Relaxed crystal structures

PaPb3 (Pm-3m), relaxed in r2SCAN:
{"group": "Pm-3m", "cell": {"a": 4.827}, "sites": [["Pa", "1a", 0, 0, 0], ["Pb", "3c", 0, 0.5, 0.5]]}

YPb3 (Pm-3m), relaxed in r2SCAN:
{"group": "Pm-3m", "cell": {"a": 4.861}, "sites": [["Y", "1a", 0, 0, 0], ["Pb", "3c", 0, 0.5, 0.5]]}

PaPb3 (Pm-3m), relaxed in PBEsol:
{"group": "Pm-3m", "cell": {"a": 4.739}, "sites": [["Pa", "1a", 0, 0, 0], ["Pb", "3c", 0, 0.5, 0.5]]}

Hg3Pb4 (Cm), relaxed in r2SCAN:
{"group": "Cm", "cell": {"a": 14.001, "b": 3.569, "c": 8.224, "beta": 105.97}, "sites": [["Hg", "2a", 0, 0, 0], ["Hg", "2a", 0.135, 0, 0.423], ["Hg", "2a", 0.4316, 0, 0.2617], ["Pb", "2a", 0.2934, 0, 0.8529], ["Pb", "2a", 0.5689, 0, 0.7041], ["Pb", "2a", 0.704, 0, 0.1376], ["Pb", "2a", 0.8573, 0, 0.5443]]}

Hg3Pb4 (I4/mmm), relaxed in r2SCAN:
{"group": "I4/mmm", "cell": {"a": 3.558, "c": 31.039}, "sites": [["Hg", "2a", 0, 0, 0], ["Hg", "4e", 0, 0, 0.1393], ["Pb", "4e", 0, 0, 0.4312], ["Pb", "4e", 0, 0, 0.2889]]}

Li4BaPb8 (I4/mmm), relaxed in r2SCAN:
{"group": "I4/mmm", "cell": {"a": 10.587, "c": 6.362}, "sites": [["Li", "8f", 0.25, 0.25, 0.25], ["Ba", "2a", 0, 0, 0], ["Pb", "8i", 0.3462, 0, 0], ["Pb", "8j", 0.2758, 0.5, 0]]}

KLi4Pb8 (I4/mmm), relaxed in r2SCAN:
{"group": "I4/mmm", "cell": {"a": 10.568, "c": 6.396}, "sites": [["Li", "8f", 0.25, 0.25, 0.25], ["K", "2a", 0, 0, 0], ["Pb", "8i", 0.3455, 0, 0], ["Pb", "8j", 0.271, 0.5, 0]]}

Nd2Rh3Pb5 (Cmc21), relaxed in r2SCAN:
{"group": "Cmc2_1", "cell": {"a": 4.584, "b": 27.405, "c": 7.463}, "sites": [["Nd", "4a", 0, 0.0259, 0], ["Nd", "4a", 0, 0.3299, 0.0392], ["Rh", "4a", 0, 0.1053, 0.7515], ["Rh", "4a", 0, 0.2777, 0.5389], ["Rh", "4a", 0, 0.4507, 0.7825], ["Pb", "4a", 0, 0.0952, 0.3782], ["Pb", "4a", 0, 0.2048, 0.8237], ["Pb", "4a", 0, 0.2095, 0.2534], ["Pb", "4a", 0, 0.3787, 0.5069], ["Pb", "4a", 0, 0.4528, 0.1659]]}

Nd2Pd3Pb5 (Cmc21), relaxed in r2SCAN:
{"group": "Cmc2_1", "cell": {"a": 4.631, "b": 27.635, "c": 7.67}, "sites": [["Nd", "4a", 0, 0.0244, 0], ["Nd", "4a", 0, 0.3294, 0.0255], ["Pd", "4a", 0, 0.1044, 0.7424], ["Pd", "4a", 0, 0.2755, 0.5387], ["Pd", "4a", 0, 0.4518, 0.7808], ["Pb", "4a", 0, 0.0962, 0.37], ["Pb", "4a", 0, 0.2035, 0.8206], ["Pb", "4a", 0, 0.2109, 0.244], ["Pb", "4a", 0, 0.3791, 0.5026], ["Pb", "4a", 0, 0.4519, 0.165]]}

CaTlPb2 (P42/mmc), relaxed in r2SCAN:
{"group": "P4_2/mmc", "cell": {"a": 4.891, "c": 9.768}, "sites": [["Ca", "2e", 0, 0, 0.25], ["Tl", "2c", 0, 0.5, 0], ["Pb", "2d", 0, 0.5, 0.5], ["Pb", "2f", 0.5, 0.5, 0.25]]}
